Relaxed structures from a DFT study of an adatom of Ni on free-standing monolayer 1T-SnSe2

They can include metastable forms and reference structures, such as a clean host or a free molecule. Learned potentials proposed many of the starting structures, and made any amorphous part.

A slab (NiSe72Sn36, charge +1, net moment 1 μB), relaxed in HSE06:
109
Lattice="22.9362 0 0 -11.4681 19.8634 0 0 0 19" pbc="T T F"
Se 2.081 1.169 7.778
Se 20.848 1.168 7.78
Se 3.84 4.434 7.949
Se 11.464 17.533 7.919
Se 5.752 1.103 7.955
Se 9.56 1.106 7.957
Se 13.371 1.106 7.958
Se 17.178 1.102 7.957
Se -0.004 4.397 7.976
Se 7.656 4.428 7.954
Se 11.465 4.426 7.96
Se 15.275 4.428 7.955
Se 19.09 4.433 7.951
Se -1.913 7.717 7.989
Se 1.907 7.717 7.988
Se 5.736 7.736 7.981
Se 9.557 7.743 7.979
Se 13.374 7.743 7.979
Se 17.194 7.735 7.982
Se -3.826 11.03 7.996
Se -0.003 11.024 7.994
Se 3.82 11.03 7.996
Se 7.647 11.05 8.004
Se 11.465 11.057 8.006
Se 15.282 11.05 8.004
Se -5.739 14.343 8.01
Se -1.916 14.333 7.99
Se 1.909 14.333 7.99
Se 5.732 14.343 8.01
Se 9.558 14.373 8.043
Se 13.371 14.373 8.043
Se -7.65 17.64 8.025
Se -3.826 17.642 7.98
Se -0.003 17.647 7.969
Se 3.819 17.642 7.982
Se 7.642 17.64 8.026
Sn -0.003 0.089 8.74
Sn 1.95 3.346 9.499
Sn 5.764 3.324 9.51
Sn 9.564 3.318 9.523
Sn 13.366 3.318 9.524
Sn 17.166 3.324 9.512
Sn 20.981 3.346 9.501
Sn 3.831 6.636 9.544
Sn 7.652 6.632 9.536
Sn 11.465 6.63 9.536
Sn 15.278 6.632 9.537
Sn 19.099 6.636 9.545
Sn -1.904 16.544 9.542
Sn 1.897 16.544 9.543
Sn 7.555 19.85 9.543
Sn -7.562 19.85 9.541
Sn -3.788 19.857 9.529
Sn -0.003 19.86 9.524
Sn 3.781 19.856 9.531
Sn -0.003 6.635 9.555
Sn -1.914 9.931 9.559
Sn 1.907 9.931 9.558
Sn 5.731 9.933 9.558
Sn 9.556 9.937 9.562
Sn 13.374 9.937 9.562
Sn 17.198 9.933 9.559
Sn -7.635 13.233 9.586
Sn -3.817 13.233 9.563
Sn -0.004 13.235 9.555
Sn 3.81 13.232 9.564
Sn 7.628 13.232 9.586
Sn 11.465 13.24 9.591
Sn -9.517 16.539 9.639
Sn -5.703 16.536 9.577
Sn 5.696 16.535 9.579
Sn 9.51 16.539 9.64
Se -0.002 2.159 11.002
Se 3.812 2.203 11.053
Se 7.646 2.21 11.082
Se 11.465 2.208 11.087
Se 15.283 2.21 11.084
Se 19.118 2.203 11.056
Se -1.913 5.497 11.1
Se 1.907 5.497 11.099
Se 5.733 5.509 11.091
Se 9.555 5.517 11.094
Se 13.375 5.517 11.094
Se 17.197 5.509 11.093
Se -3.823 8.818 11.12
Se -0.003 8.82 11.124
Se 3.817 8.818 11.119
Se 7.642 8.826 11.116
Se 11.465 8.827 11.117
Se 15.288 8.826 11.116
Se -5.723 12.126 11.135
Se -1.909 12.13 11.125
Se 1.902 12.13 11.125
Se 5.716 12.126 11.135
Se 9.552 12.144 11.143
Se 13.377 12.144 11.143
Se -3.802 15.442 11.128
Se -0.004 15.446 11.113
Se 3.795 15.442 11.129
Se -5.678 18.768 11.113
Se -1.897 18.76 11.099
Se 1.89 18.76 11.1
Se 5.67 18.768 11.115
Se -7.609 15.428 11.162
Se 7.602 15.427 11.163
Se 11.465 15.491 11.161
Se -9.344 18.732 11.217
Se 9.335 18.73 11.222
Ni 11.463 19.677 11.182

A slab (NiSe72Sn36, charge +1, net moment 1 μB), relaxed in HSE06:
109
Lattice="22.9362 0 0 -11.4681 19.8634 0 0 0 19" pbc="T T F"
Se 2.055 1.222 7.778
Se 11.438 17.473 7.777
Se 5.763 1.112 7.949
Se 20.921 1.164 7.925
Se 13.387 14.317 7.949
Se 9.57 1.102 7.982
Se 13.397 1.101 8.006
Se 17.23 1.094 8.047
Se -0.014 4.421 8.027
Se 3.833 4.432 7.956
Se 7.666 4.418 7.955
Se 11.487 4.407 7.981
Se 15.311 4.403 8.009
Se 19.136 4.395 8.047
Se -1.914 7.724 8.011
Se 1.9 7.732 7.981
Se 5.74 7.728 7.957
Se 9.568 7.718 7.961
Se 13.395 7.712 7.981
Se 17.213 7.711 8.006
Se -3.827 11.037 7.996
Se -0.011 11.04 7.989
Se 3.815 11.04 7.968
Se 7.646 11.028 7.957
Se 11.474 11.015 7.955
Se 15.299 11.024 7.981
Se 9.546 14.328 7.955
Se -5.74 14.35 7.988
Se -1.921 14.351 7.993
Se 1.902 14.353 7.989
Se 5.722 14.352 7.981
Se -7.659 17.665 7.975
Se -3.829 17.659 7.988
Se -0.003 17.659 7.996
Se 3.822 17.659 8.011
Se 7.632 17.665 8.027
Sn -11.387 19.816 8.741
Sn 3.875 0.018 9.497
Sn 7.665 0.002 9.544
Sn 5.763 3.332 9.511
Sn 9.572 3.314 9.537
Sn 1.944 3.393 9.543
Sn 7.658 6.626 9.523
Sn 11.476 6.616 9.537
Sn 3.837 6.658 9.53
Sn 1.91 9.945 9.542
Sn 5.732 9.933 9.523
Sn 9.559 9.919 9.523
Sn 13.384 9.917 9.537
Sn 3.811 13.237 9.542
Sn 7.621 13.212 9.53
Sn 11.464 13.206 9.51
Sn 15.299 13.224 9.544
Sn 9.502 16.483 9.542
Sn 13.39 16.498 9.496
Sn 11.47 0 9.56
Sn 13.386 3.31 9.565
Sn 17.201 3.311 9.595
Sn -1.9 3.355 9.644
Sn -3.823 6.638 9.588
Sn 15.295 6.616 9.564
Sn 0.004 6.66 9.578
Sn -5.733 9.93 9.56
Sn -1.914 9.944 9.563
Sn -3.822 13.243 9.558
Sn -0.005 13.246 9.554
Sn -5.721 16.546 9.554
Sn 1.899 16.549 9.564
Sn 5.703 16.531 9.578
Sn -1.911 16.552 9.558
Sn 7.613 19.832 9.644
Sn 3.808 19.856 9.588
Se -9.601 18.784 10.998
Se 3.816 2.202 11.054
Se 7.639 2.213 11.092
Se 11.466 2.207 11.118
Se 15.295 2.203 11.146
Se 5.74 5.519 11.083
Se 9.558 5.518 11.095
Se 13.379 5.518 11.119
Se 17.208 5.516 11.146
Se 1.95 5.566 11.115
Se -3.825 8.848 11.136
Se 3.833 8.843 11.098
Se 7.646 8.828 11.086
Se 11.468 8.827 11.095
Se 15.29 8.83 11.118
Se 0.007 8.853 11.129
Se -5.741 12.147 11.12
Se -1.915 12.148 11.124
Se 1.909 12.14 11.112
Se 5.726 12.123 11.098
Se 9.558 12.133 11.082
Se 13.371 12.141 11.092
Se -0.01 15.448 11.124
Se 3.805 15.431 11.129
Se 7.623 15.392 11.115
Se -7.662 15.461 11.098
Se -3.83 15.453 11.123
Se 11.47 15.458 11.053
Se -5.753 18.768 11.098
Se -1.922 18.762 11.12
Se 1.894 18.753 11.136
Ni 22.774 0.096 11.183
Se 19.151 2.185 11.166
Se 0.085 2.411 11.223
Se -1.909 5.563 11.165
Se 9.425 18.585 11.22
Se 5.696 18.735 11.165

A slab (NiSe72Sn36, net moment 2 μB), relaxed in HSE06:
109
Lattice="22.9362 0 0 -11.4681 19.8634 0 0 0 19" pbc="T T F"
Se 2.104 1.221 7.79
Se 20.818 1.223 7.81
Se 11.463 17.431 7.789
Se 5.737 1.095 8.002
Se 9.559 1.099 8.001
Se 13.378 1.101 8.003
Se 17.202 1.097 8.014
Se -0.005 4.428 7.996
Se 3.838 4.428 7.968
Se 7.659 4.412 7.976
Se 11.477 4.407 7.991
Se 15.296 4.411 7.998
Se 19.119 4.418 8.014
Se -1.91 7.737 7.996
Se 1.9 7.739 7.973
Se 5.742 7.73 7.967
Se 9.563 7.721 7.975
Se 13.39 7.721 7.99
Se 17.203 7.728 8.003
Se -3.828 11.042 8.002
Se -0.009 11.042 7.989
Se 3.818 11.039 7.97
Se 7.645 11.026 7.967
Se 11.476 11.025 7.975
Se 15.296 11.036 8.001
Se 5.717 14.349 7.973
Se 9.553 14.327 7.968
Se 13.389 14.348 8.002
Se -5.73 14.356 8.014
Se -1.921 14.352 8.005
Se 1.901 14.351 7.989
Se -3.829 17.649 8.014
Se 3.813 17.65 7.996
Se -7.645 17.656 8.024
Se -0.008 17.658 8.003
Se 7.631 17.654 7.997
Sn -0.001 0.001 8.706
Sn 5.751 3.32 9.538
Sn 1.932 3.352 9.53
Sn 3.83 6.642 9.532
Sn 7.651 6.623 9.537
Sn 11.473 6.619 9.547
Sn 1.911 9.939 9.539
Sn 5.733 9.933 9.53
Sn 9.558 9.926 9.536
Sn 3.817 13.24 9.539
Sn 7.631 13.226 9.532
Sn 11.468 13.223 9.538
Sn 9.531 16.514 9.529
Sn 3.829 0.001 9.574
Sn 7.649 0 9.574
Sn 11.467 0 9.566
Sn -1.901 3.332 9.579
Sn 9.563 3.31 9.554
Sn 13.383 3.309 9.562
Sn 17.2 3.312 9.565
Sn -3.822 6.631 9.569
Sn 0.003 6.645 9.557
Sn 15.294 6.619 9.562
Sn -5.735 9.933 9.565
Sn -1.914 9.939 9.559
Sn 13.383 9.927 9.553
Sn -7.643 13.239 9.573
Sn -3.825 13.244 9.572
Sn -0.004 13.245 9.556
Sn -9.554 16.547 9.573
Sn -5.728 16.549 9.592
Sn 5.715 16.538 9.558
Sn -1.914 16.554 9.572
Sn 1.904 16.552 9.559
Sn 7.633 19.844 9.579
Sn 3.814 19.858 9.57
Se 3.816 2.224 11.089
Se 7.646 2.224 11.119
Se 11.469 2.209 11.124
Se 15.295 2.213 11.13
Se 19.138 2.193 11.117
Se -1.908 5.541 11.128
Se 5.744 5.522 11.097
Se 9.557 5.521 11.106
Se 13.38 5.518 11.119
Se 17.199 5.512 11.13
Se 1.937 5.552 11.099
Se -3.824 8.838 11.128
Se 0.006 8.843 11.117
Se 3.831 8.84 11.097
Se 7.645 8.829 11.096
Se 11.466 8.827 11.106
Se 15.29 8.826 11.123
Se -5.735 12.135 11.134
Se -1.911 12.14 11.126
Se 1.914 12.137 11.108
Se 5.728 12.126 11.097
Se 9.558 12.128 11.097
Se 13.366 12.13 11.119
Se -7.65 15.443 11.139
Se -3.818 15.447 11.144
Se -0.001 15.449 11.126
Se 3.813 15.437 11.118
Se 7.629 15.411 11.099
Se 11.451 15.447 11.088
Se 5.716 18.746 11.128
Se -5.731 18.767 11.139
Se -1.908 18.763 11.134
Se 1.903 18.757 11.128
Ni 22.85 0.051 11.172
Se 0.062 2.42 11.211
Se 9.405 18.601 11.21
Se -9.484 18.718 11.17

A slab (NiSe72Sn36, charge +2, net moment 2 μB), relaxed in r2SCAN+rVV10:
109
Lattice="22.8928 0 0 -11.4464 19.8258 0 0 0 19" pbc="T T F"
Se 2.067 1.185 7.778
Se 20.836 1.187 7.772
Se 11.453 17.444 7.778
Se 5.757 1.102 7.981
Se 9.55 1.099 8.027
Se 13.348 1.099 8.022
Se 17.142 1.103 7.97
Se 0.004 4.405 7.986
Se 3.84 4.426 7.973
Se 7.651 4.412 8.001
Se 11.449 4.405 8.016
Se 15.248 4.413 7.995
Se 19.061 4.428 7.967
Se -1.902 7.714 8.031
Se 1.91 7.713 8.032
Se 5.732 7.715 8.02
Se 9.544 7.707 8.015
Se 13.354 7.708 8.014
Se 17.168 7.716 8.017
Se -3.809 11.017 8.05
Se 3.816 11.015 8.048
Se 7.631 11.006 8.019
Se 11.45 10.995 7.998
Se 15.269 11.007 8.021
Se -5.714 14.318 8.042
Se 5.721 14.316 8.034
Se 9.532 14.288 7.973
Se 13.37 14.29 7.978
Se -7.625 17.62 7.999
Se -3.81 17.616 8.045
Se 3.815 17.616 8.036
Se 7.633 17.62 7.988
Se 0.004 11.017 8.059
Se -1.902 14.317 8.065
Se 1.908 14.316 8.062
Se 0.002 17.618 8.055
Sn 0.003 -0.001 8.679
Sn 3.887 -0.002 9.532
Sn 19.014 0 9.519
Sn 17.144 3.319 9.549
Sn -1.939 3.36 9.517
Sn 1.945 3.359 9.521
Sn -9.502 16.461 9.53
Sn 9.51 16.461 9.521
Sn 11.45 -0.002 9.62
Sn 5.756 3.319 9.558
Sn 9.551 3.306 9.601
Sn 13.349 3.306 9.596
Sn -3.825 6.631 9.59
Sn 0.004 6.639 9.609
Sn 3.832 6.631 9.594
Sn 7.642 6.613 9.597
Sn 11.45 6.607 9.6
Sn 15.258 6.613 9.593
Sn -5.72 9.911 9.613
Sn -1.903 9.921 9.633
Sn 1.911 9.921 9.633
Sn 5.727 9.911 9.612
Sn 9.541 9.902 9.595
Sn 13.359 9.902 9.596
Sn -7.613 13.192 9.6
Sn -3.802 13.211 9.64
Sn 3.81 13.211 9.635
Sn 7.62 13.192 9.594
Sn 11.45 13.182 9.555
Sn -5.691 16.503 9.625
Sn -1.895 16.514 9.643
Sn 1.903 16.514 9.639
Sn 5.699 16.503 9.613
Sn -3.784 19.823 9.605
Sn 3.792 19.823 9.596
Sn 0.004 13.215 9.652
Ni 0.006 -0.002 11.113
Se 3.774 2.179 11.098
Se 19.123 2.178 11.09
Se 11.448 15.467 11.097
Se 7.612 2.202 11.168
Se 11.452 2.205 11.188
Se 15.289 2.201 11.161
Se 0.001 2.253 11.168
Se -1.903 5.485 11.16
Se 1.908 5.486 11.162
Se 5.714 5.488 11.163
Se 9.537 5.504 11.178
Se 13.364 5.503 11.175
Se 17.186 5.487 11.157
Se -3.814 8.8 11.198
Se 0.003 8.802 11.209
Se 3.821 8.802 11.199
Se 7.636 8.81 11.184
Se 11.45 8.816 11.176
Se 15.264 8.807 11.183
Se -5.728 12.114 11.204
Se -1.907 12.109 11.225
Se 1.916 12.111 11.223
Se 5.736 12.116 11.2
Se 9.552 12.134 11.162
Se 13.347 12.132 11.164
Se -7.644 15.428 11.173
Se -3.816 15.419 11.221
Se 0.006 15.421 11.228
Se 3.827 15.421 11.213
Se 7.651 15.431 11.164
Se -9.489 18.695 11.179
Se -5.737 18.731 11.175
Se -1.909 18.729 11.209
Se 1.92 18.729 11.204
Se 5.746 18.731 11.164
Se 9.498 18.698 11.167

A slab (NiSe72Sn36, charge +2, net moment 2 μB), relaxed in rev-vdW-DF2:
109
Lattice="23.0873 0 0 -11.5437 19.9942 0 0 0 19" pbc="T T F"
Se 2.093 1.208 7.735
Se 20.994 1.208 7.735
Se 11.544 17.578 7.736
Se 5.803 1.115 7.963
Se 9.628 1.111 8.014
Se 13.46 1.111 8.015
Se 17.283 1.115 7.963
Se 11.544 4.445 8.008
Se 0 4.458 7.97
Se 3.868 4.467 7.961
Se 7.713 4.452 7.99
Se 15.375 4.452 7.989
Se 19.219 4.467 7.96
Se -1.921 7.782 8.025
Se 1.921 7.782 8.026
Se 5.777 7.782 8.011
Se 9.622 7.773 8.006
Se 13.465 7.773 8.005
Se 17.311 7.782 8.009
Se -3.844 11.111 8.04
Se 3.844 11.111 8.042
Se 7.693 11.101 8.011
Se 11.543 11.089 7.987
Se 15.395 11.101 8.009
Se -5.765 14.441 8.026
Se 5.765 14.44 8.028
Se 9.608 14.411 7.961
Se 13.479 14.412 7.96
Se -7.682 17.766 7.972
Se -3.844 17.767 8.029
Se 0 17.768 8.045
Se 3.844 17.767 8.03
Se 7.683 17.765 7.972
Se 0.001 11.112 8.052
Se -1.92 14.44 8.054
Se 1.921 14.44 8.055
Sn 0 0 8.618
Sn 3.91 -0.002 9.53
Sn 19.178 -0.001 9.528
Sn -1.954 3.387 9.526
Sn 1.954 3.386 9.527
Sn -9.588 16.609 9.528
Sn 9.588 16.609 9.528
Sn 11.544 -0.001 9.631
Sn 5.798 3.347 9.569
Sn 9.628 3.335 9.614
Sn 13.46 3.335 9.614
Sn 17.29 3.347 9.568
Sn -3.859 6.688 9.608
Sn 0 6.696 9.629
Sn 3.859 6.688 9.609
Sn 7.702 6.67 9.612
Sn 11.544 6.665 9.617
Sn 15.385 6.67 9.61
Sn -5.771 9.998 9.624
Sn -1.923 10.007 9.65
Sn 5.771 9.998 9.627
Sn 9.619 9.989 9.61
Sn 13.469 9.989 9.609
Sn -7.681 13.308 9.608
Sn 7.682 13.308 9.61
Sn 11.544 13.3 9.566
Sn -5.745 16.646 9.633
Sn 5.745 16.646 9.633
Sn -3.822 19.992 9.613
Sn 3.822 19.992 9.613
Sn 1.923 10.007 9.651
Sn -3.839 13.326 9.651
Sn 0 13.33 9.668
Sn 3.839 13.326 9.653
Sn -1.916 16.656 9.654
Sn 1.916 16.656 9.655
Ni 0 0.001 11.067
Se 3.803 2.196 11.13
Se 19.285 2.196 11.129
Se 11.544 15.602 11.129
Se 7.672 2.22 11.202
Se 11.544 2.224 11.226
Se 15.416 2.221 11.202
Se -0.001 2.262 11.188
Se -1.923 5.533 11.199
Se 1.923 5.533 11.2
Se 5.759 5.535 11.2
Se 17.329 5.535 11.199
Se 9.614 5.552 11.216
Se 13.474 5.552 11.215
Se -3.851 8.878 11.237
Se 3.851 8.878 11.239
Se 7.697 8.886 11.222
Se 11.544 8.893 11.214
Se 15.391 8.886 11.221
Se -5.781 12.219 11.238
Se 5.782 12.22 11.24
Se 9.631 12.24 11.199
Se 13.457 12.239 11.198
Se -7.714 15.562 11.201
Se 7.714 15.562 11.202
Se -9.586 18.863 11.189
Se -5.791 18.892 11.203
Se -1.93 18.89 11.243
Se 1.93 18.89 11.243
Se 5.792 18.893 11.203
Se 9.587 18.864 11.188
Se 0 8.88 11.251
Se -1.929 12.215 11.262
Se 1.928 12.215 11.263
Se -3.853 15.553 11.254
Se 0 15.555 11.265
Se 3.854 15.553 11.255

A slab (NiSe72Sn36, charge +1, net moment 1 μB), relaxed in rev-vdW-DF2:
109
Lattice="23.0873 0 0 -11.5437 19.9942 0 0 0 19" pbc="T T F"
Se 11.533 17.578 7.748
Se 2.087 1.218 7.751
Se 21 1.206 7.781
Se 5.789 1.108 7.989
Se 9.625 1.105 8.021
Se 13.469 1.108 8.028
Se 17.308 1.107 8.013
Se 7.715 4.442 7.982
Se 11.555 4.436 8.007
Se 15.396 4.44 8.015
Se -0.009 4.47 7.984
Se 3.869 4.464 7.957
Se 19.239 4.452 8.012
Se -1.933 7.786 8.028
Se 1.916 7.788 7.996
Se 5.777 7.78 7.98
Se 9.629 7.77 7.987
Se 13.479 7.769 8.007
Se 17.319 7.776 8.027
Se -3.851 11.115 8.041
Se -0.012 11.117 8.029
Se 3.837 11.114 8
Se 7.694 11.1 7.979
Se 11.554 11.091 7.981
Se 15.399 11.106 8.019
Se -5.771 14.443 8.037
Se -1.932 14.445 8.045
Se 1.91 14.446 8.029
Se 5.757 14.441 7.995
Se 9.612 14.41 7.954
Se 13.479 14.426 7.987
Se -7.679 17.764 7.999
Se -3.85 17.771 8.038
Se -0.008 17.772 8.041
Se 3.834 17.775 8.028
Se 7.667 17.768 7.983
Sn -11.532 19.987 8.653
Sn 1.952 3.401 9.541
Sn 9.574 16.602 9.538
Sn 3.882 0.003 9.572
Sn 7.709 0 9.627
Sn 11.544 0 9.635
Sn 5.792 3.347 9.574
Sn 9.628 3.335 9.607
Sn 13.468 3.333 9.622
Sn 17.309 3.336 9.614
Sn -1.925 3.368 9.593
Sn -3.85 6.68 9.632
Sn 0.002 6.697 9.616
Sn 3.857 6.694 9.584
Sn 7.703 6.668 9.585
Sn 11.548 6.662 9.602
Sn 15.392 6.664 9.622
Sn -5.771 9.998 9.634
Sn -1.926 10.009 9.639
Sn 1.922 10.007 9.612
Sn 5.769 9.999 9.587
Sn 9.62 9.989 9.584
Sn 13.47 9.989 9.606
Sn -7.689 13.318 9.625
Sn -3.847 13.33 9.65
Sn -0.004 13.332 9.641
Sn 3.838 13.326 9.612
Sn 7.675 13.307 9.582
Sn 11.542 13.304 9.572
Sn 5.745 16.644 9.615
Sn 13.482 16.63 9.569
Sn -5.761 16.655 9.643
Sn 1.913 16.658 9.64
Sn 3.834 19.989 9.633
Sn 7.664 19.978 9.593
Sn -1.924 16.661 9.651
Ni 23.001 0.052 11.084
Se 3.817 2.228 11.143
Se 11.523 15.574 11.14
Se -9.642 18.894 11.148
Se 7.682 2.232 11.203
Se 11.542 2.226 11.224
Se 15.405 2.219 11.224
Se 19.28 2.199 11.184
Se 0.075 2.311 11.215
Se 17.325 5.544 11.224
Se -1.912 5.555 11.221
Se 1.945 5.576 11.182
Se 5.77 5.553 11.178
Se 9.617 5.558 11.198
Se 13.467 5.554 11.216
Se -3.847 8.886 11.242
Se 0.005 8.894 11.228
Se 3.857 8.892 11.198
Se 7.695 8.887 11.186
Se 11.539 8.887 11.197
Se 15.387 8.886 11.223
Se -5.782 12.217 11.242
Se -1.926 12.221 11.247
Se 1.928 12.216 11.225
Se 5.772 12.208 11.198
Se 9.62 12.221 11.176
Se 13.452 12.226 11.201
Se 3.845 15.543 11.228
Se 7.687 15.523 11.181
Se -7.71 15.557 11.22
Se -0.003 15.552 11.248
Se 9.584 18.773 11.211
Se -5.784 18.892 11.221
Se -1.928 18.893 11.243
Se 1.925 18.883 11.243
Se 5.778 18.872 11.221
Se -3.854 15.555 11.252

A slab (NiSe72Sn36), relaxed in rev-vdW-DF2:
109
Lattice="23.0873 0 0 -11.5437 19.9942 0 0 0 19" pbc="T T F"
Se 2.087 1.205 7.771
Se 21 1.205 7.772
Se 11.543 17.584 7.773
Se 5.783 1.109 8.015
Se 9.62 1.11 8.023
Se 13.467 1.11 8.023
Se 17.304 1.109 8.015
Se 7.697 4.444 8.017
Se 11.543 4.441 8.019
Se 15.389 4.444 8.016
Se 0 4.491 7.994
Se 3.852 4.453 8.013
Se 19.234 4.454 8.012
Se -1.929 7.786 8.019
Se 1.928 7.786 8.019
Se 5.772 7.776 8.022
Se 9.617 7.777 8.019
Se 13.469 7.777 8.019
Se 17.315 7.777 8.021
Se -3.845 11.111 8.023
Se 0 11.112 8.023
Se 3.844 11.111 8.023
Se 7.695 11.109 8.023
Se 11.543 11.107 8.018
Se 15.391 11.109 8.023
Se -5.765 14.431 8.021
Se -1.921 14.439 8.024
Se 1.92 14.439 8.024
Se 5.765 14.432 8.022
Se 9.613 14.432 8.016
Se 13.474 14.432 8.016
Se -7.654 17.748 7.996
Se 7.654 17.749 7.998
Se -3.837 17.771 8.022
Se 0 17.768 8.025
Se 3.836 17.771 8.022
Sn 0.001 0 8.682
Sn 5.772 3.334 9.619
Sn 9.62 3.333 9.621
Sn 13.467 3.333 9.62
Sn 17.313 3.334 9.618
Sn -1.925 3.368 9.594
Sn 1.923 3.366 9.595
Sn -3.848 6.679 9.626
Sn 0 6.687 9.622
Sn 3.847 6.679 9.626
Sn 7.696 6.665 9.62
Sn 11.543 6.665 9.617
Sn 15.39 6.665 9.619
Sn -5.769 9.999 9.623
Sn -1.924 10.002 9.624
Sn 1.923 10.003 9.624
Sn 5.768 9.999 9.623
Sn 9.619 9.997 9.621
Sn 13.467 9.997 9.62
Sn -7.683 13.323 9.629
Sn -3.843 13.327 9.626
Sn 0 13.329 9.624
Sn 3.843 13.327 9.626
Sn 7.683 13.323 9.63
Sn 11.543 13.329 9.622
Sn -9.59 16.644 9.597
Sn -5.752 16.65 9.625
Sn 9.589 16.645 9.598
Sn -1.919 16.659 9.627
Sn 1.919 16.659 9.626
Sn 5.752 16.651 9.626
Sn -7.664 19.976 9.596
Sn -3.836 19.987 9.629
Sn 0 19.99 9.625
Sn 3.835 19.987 9.629
Sn 7.665 19.977 9.597
Ni -0.001 0.002 11.096
Se 3.825 2.209 11.189
Se 7.692 2.223 11.219
Se 11.543 2.222 11.221
Se 15.395 2.224 11.218
Se 19.262 2.21 11.188
Se -0.001 2.275 11.194
Se -1.927 5.58 11.215
Se 1.926 5.58 11.216
Se 5.771 5.551 11.218
Se 9.622 5.556 11.218
Se 13.465 5.556 11.218
Se 17.316 5.551 11.217
Se -3.854 8.892 11.227
Se 0 8.897 11.226
Se 3.853 8.892 11.227
Se 7.695 8.887 11.22
Se 11.543 8.884 11.218
Se 15.392 8.887 11.22
Se -5.77 12.21 11.228
Se -1.923 12.219 11.226
Se 1.923 12.219 11.226
Se 5.769 12.21 11.229
Se 9.622 12.221 11.22
Se 13.465 12.221 11.219
Se -7.673 15.536 11.219
Se -3.838 15.545 11.229
Se 0 15.55 11.227
Se 3.838 15.546 11.229
Se 7.673 15.536 11.22
Se 11.544 15.577 11.192
Se -9.575 18.858 11.194
Se -5.748 18.872 11.219
Se -1.917 18.886 11.229
Se 1.916 18.886 11.229
Se 5.747 18.873 11.219
Se 9.574 18.858 11.197
